Relaxed structures: Pnma SrNbO3(100) on Pm-3m ZrRu(110)

1 cell of SrNbO3(100) on 3 of ZrRu(110), with [001] along [1-11]; the film is strained by −0.8% and −1.0% in the plane and +0.9% along its normal. The learned potential PET-MAD placed the film on the substrate, for up to three pairs of terminations. DFT then relaxed up to 6 Å on each side of the interface, with the rest of the substrate held and the rest of the film rigid, and the same atoms of each slab alone.

The interface (10 Nb, 30 O, 15 Ru, 10 Sr and 15 Zr atoms), relaxed in r2SCAN+rVV10:
80
Lattice="3.2541 4.602 0 -6.5082 4.602 0 0 0 40.32" pbc="T T F"
Zr -6.502 4.602 7.455
Zr -3.248 4.602 7.455
Zr 0.007 4.602 7.455
Ru -1.62 2.298 7.703
Ru -4.874 6.9 7.703
Ru -1.62 6.9 7.703
Zr -3.248 2.301 9.771
Zr 0.006 2.301 9.771
Ru -4.882 4.6 9.79
Ru -1.628 4.6 9.79
Ru 1.627 4.6 9.79
Zr -3.248 6.904 9.771
Zr 0 0 12.109
Ru -1.627 2.301 12.109
Ru 1.627 2.301 12.109
Zr -3.254 4.602 12.109
Zr 0 4.602 12.109
Ru -1.627 6.903 12.109
Zr 0.003 2.317 14.439
Ru -4.862 4.612 14.413
Ru -1.643 4.617 14.367
Ru 1.637 4.568 14.397
Zr 0.012 6.856 14.371
Zr -3.268 6.951 14.412
Ru -1.635 2.288 16.45
Zr -3.269 4.57 16.62
Ru -1.642 6.873 16.595
Ru 1.679 2.409 16.761
Zr -6.404 4.682 16.937
Zr -0.079 4.668 16.934
O -0.272 4.507 18.992
Nb -2.392 6.672 19.006
O -3.044 8.566 18.969
Nb 1.548 3.497 19.118
Sr -1.967 2.605 19.32
O -2.87 5.066 20.405
O 0.522 2.415 20.476
O -1.082 7.168 20.473
O 1.81 4.906 20.762
Nb -3.622 3.894 21.814
Sr -0.457 5.001 21.756
Nb -0.356 1.479 21.897
O -1.891 2.837 21.914
Sr -3.63 7.274 21.979
O -5.389 4.75 22.066
O 0.63 2.653 23.241
O -2.901 5.132 23.234
O -1.015 7.26 23.377
O 2.047 5.17 23.508
Nb 1.258 3.824 24.742
O -0.498 4.792 24.714
Sr -5.247 4.988 24.663
Nb -1.997 6.124 24.742
Sr -2.005 2.665 24.823
O -3.498 7.454 24.767
O 0.501 2.481 26.054
O -3.011 4.966 26.054
O 1.87 4.967 26.294
O -1.12 7.077 26.297
O -1.855 2.879 27.429
Sr -3.645 7.247 27.534
Nb -0.395 1.539 27.603
Nb -3.602 3.808 27.603
O -5.382 4.791 27.703
Sr -0.364 4.986 27.703
O 0.633 2.777 28.831
O -2.776 5.186 28.828
O 1.888 5.312 29.155
O -0.807 7.216 29.155
O -3.478 7.484 30.153
Sr -5.279 4.952 30.408
Nb 1.241 3.843 30.481
O -0.547 4.731 30.487
Nb -1.984 6.123 30.482
Sr -2.042 2.626 31.034
O 0.732 2.448 31.662
O -3.129 5.171 31.66
O 2.142 4.806 31.854
O -1.366 7.283 31.856
Sr -3.633 7.268 32.871

The strained slab of Pnma SrNbO3(100) alone (10 Nb, 30 O and 10 Sr atoms), relaxed in r2SCAN+rVV10:
50
Lattice="3.2541 4.602 0 -6.5082 4.602 0 0 0 26.88" pbc="T T F"
Sr -2.477 1.998 6.609
O -0.725 4.477 6.843
O -0.177 1.686 7.046
O -3.544 4.065 7.047
O -3.892 6.896 7.044
Nb 0.901 3.216 7.091
Nb -2.447 5.581 7.091
O 1.637 4.633 8.247
O -1.365 6.755 8.249
Nb -0.353 1.509 9.113
O -1.968 2.716 9.118
Nb -3.646 3.837 9.114
O -5.318 4.883 9.282
Sr -3.561 7.367 9.508
Sr -0.421 4.905 9.579
O 0.565 2.671 10.61
O -2.856 5.089 10.611
O 2.092 5.177 10.892
O -1.001 7.364 10.893
Nb 1.251 3.817 12.136
O -0.504 4.785 12.108
Sr -5.254 4.981 12.057
Nb -2.004 6.117 12.136
Sr -2.011 2.658 12.217
O -3.505 7.447 12.161
O 0.495 2.474 13.448
O -3.018 4.959 13.447
O 1.864 4.96 13.688
O -1.127 7.07 13.69
O -1.861 2.872 14.823
Sr -3.652 7.24 14.928
Nb -0.402 1.532 14.997
Nb -3.608 3.8 14.997
O -5.389 4.784 15.096
Sr -0.371 4.979 15.096
O 0.627 2.77 16.224
O -2.782 5.179 16.222
O 1.881 5.305 16.549
O -0.814 7.209 16.549
O -3.484 7.477 17.547
Sr -5.285 4.944 17.802
Nb 1.234 3.836 17.875
O -0.553 4.724 17.881
Nb -1.99 6.116 17.876
Sr -2.048 2.619 18.427
O 0.726 2.441 19.055
O -3.135 5.163 19.053
O 2.135 4.799 19.248
O -1.372 7.276 19.25
Sr -3.64 7.261 20.265

The interface (10 Nb, 30 O, 15 Ru, 10 Sr and 15 Zr atoms), relaxed in r2SCAN+rVV10:
80
Lattice="3.2541 4.602 0 -6.5082 4.602 0 0 0 38.4" pbc="T T F"
Zr -6.502 4.602 6.947
Zr -3.248 4.602 6.947
Zr 0.007 4.602 6.947
Ru -1.62 2.298 7.195
Ru -4.874 6.9 7.195
Ru -1.62 6.9 7.195
Zr -3.248 2.301 9.262
Zr 0.006 2.301 9.262
Ru -4.882 4.6 9.282
Ru -1.628 4.6 9.282
Ru 1.627 4.6 9.282
Zr -3.248 6.904 9.262
Zr 0 0 11.601
Ru -1.627 2.301 11.601
Ru 1.627 2.301 11.601
Zr -3.254 4.602 11.601
Zr 0 4.602 11.601
Ru -1.627 6.903 11.601
Zr -0.002 2.316 13.862
Ru -4.895 4.607 13.912
Ru -1.63 4.643 13.871
Ru 1.636 4.572 13.866
Zr -0.017 6.883 13.878
Zr -3.259 6.914 13.951
Ru -1.675 2.309 15.868
Ru 1.538 2.477 16.101
Zr -3.245 4.487 16.243
Zr -0.034 0.097 16.334
Zr 0.011 4.634 16.341
Ru -1.663 6.813 16.341
O 0.865 1.52 17.84
O -2.907 4.37 18.243
O -0.13 4.407 18.56
Nb 1.594 3.22 18.727
Nb -1.776 5.845 18.705
Sr -1.635 2.26 18.952
Sr -5.027 4.422 19.365
O -3.302 6.874 19.452
O -0.642 6.768 20.176
O 2.189 4.673 20.255
O 0.699 2.272 20.606
O -2.454 4.576 20.788
Sr -0.104 4.476 21.643
Nb -0.192 0.969 21.83
O -5.161 4.252 21.839
Nb -3.37 3.281 21.851
Sr -3.449 6.695 21.931
O -1.718 2.206 22
O 2.094 4.376 23.171
O -0.959 6.527 23.157
O 0.691 1.898 23.416
O -2.826 4.39 23.413
Sr -1.817 2.086 24.644
Nb 1.442 3.247 24.726
O -0.312 4.215 24.747
Nb -1.812 5.546 24.725
O -3.313 6.876 24.701
Sr -5.061 4.408 24.805
O 2.197 4.59 26.036
O -0.793 6.7 26.037
O 0.829 2.104 26.279
O -2.683 4.59 26.279
Sr -0.193 4.386 27.456
Nb -0.182 0.941 27.605
O -1.689 2.27 27.625
Nb -3.443 3.25 27.603
O -5.19 4.222 27.55
Sr -3.463 6.669 27.72
O 1.981 4.278 28.749
O -1.01 6.394 28.749
O 0.641 1.858 29.2
O -2.854 4.333 29.201
Sr -1.763 2.173 30.368
O -3.347 6.827 30.374
Nb 1.53 3.415 30.474
O -0.325 4.205 30.516
Nb -1.686 5.696 30.467
Sr -4.994 4.519 30.692
O 2.375 4.696 31.481
O -0.759 6.915 31.478

The strained slab of Pnma SrNbO3(100) alone (10 Nb, 30 O and 10 Sr atoms), relaxed in r2SCAN+rVV10:
50
Lattice="3.2541 4.602 0 -6.5082 4.602 0 0 0 26.88" pbc="T T F"
O 0.471 1.83 6.749
O -2.844 4.18 6.741
Sr -1.872 2.044 7.63
Nb 1.349 3.115 7.74
Nb -1.927 5.436 7.733
O -3.341 6.863 7.738
Sr -5.119 4.34 7.782
O -0.193 4.408 7.751
O 2.265 4.624 8.97
O -0.812 6.798 8.975
O 0.861 2.279 9.439
O -2.553 4.69 9.435
O -5.173 4.269 10.508
Sr -0.168 4.449 10.504
Nb -0.18 0.972 10.568
O -1.714 2.257 10.586
Nb -3.437 3.277 10.567
Sr -3.429 6.731 10.698
O 2.066 4.39 11.89
O -0.964 6.535 11.893
O 0.681 1.908 12.137
O -2.837 4.401 12.134
Sr -1.828 2.096 13.365
Nb 1.432 3.257 13.447
Nb -1.823 5.557 13.446
O -3.324 6.886 13.422
O -0.323 4.226 13.468
Sr -5.071 4.418 13.526
O 2.186 4.6 14.757
O -0.803 6.711 14.759
O 0.818 2.115 15
O -2.694 4.601 15
Sr -0.203 4.397 16.177
Nb -0.193 0.951 16.326
O -1.7 2.281 16.346
Nb -3.453 3.261 16.324
O -5.2 4.232 16.271
Sr -3.474 6.679 16.441
O 1.97 4.288 17.47
O -1.021 6.404 17.47
O 0.63 1.869 17.921
O -2.865 4.343 17.922
Sr -1.774 2.183 19.09
O -3.358 6.838 19.095
Nb 1.519 3.425 19.195
O -0.336 4.215 19.237
Nb -1.697 5.707 19.188
Sr -5.005 4.529 19.414
O 2.364 4.707 20.202
O -0.769 6.925 20.199
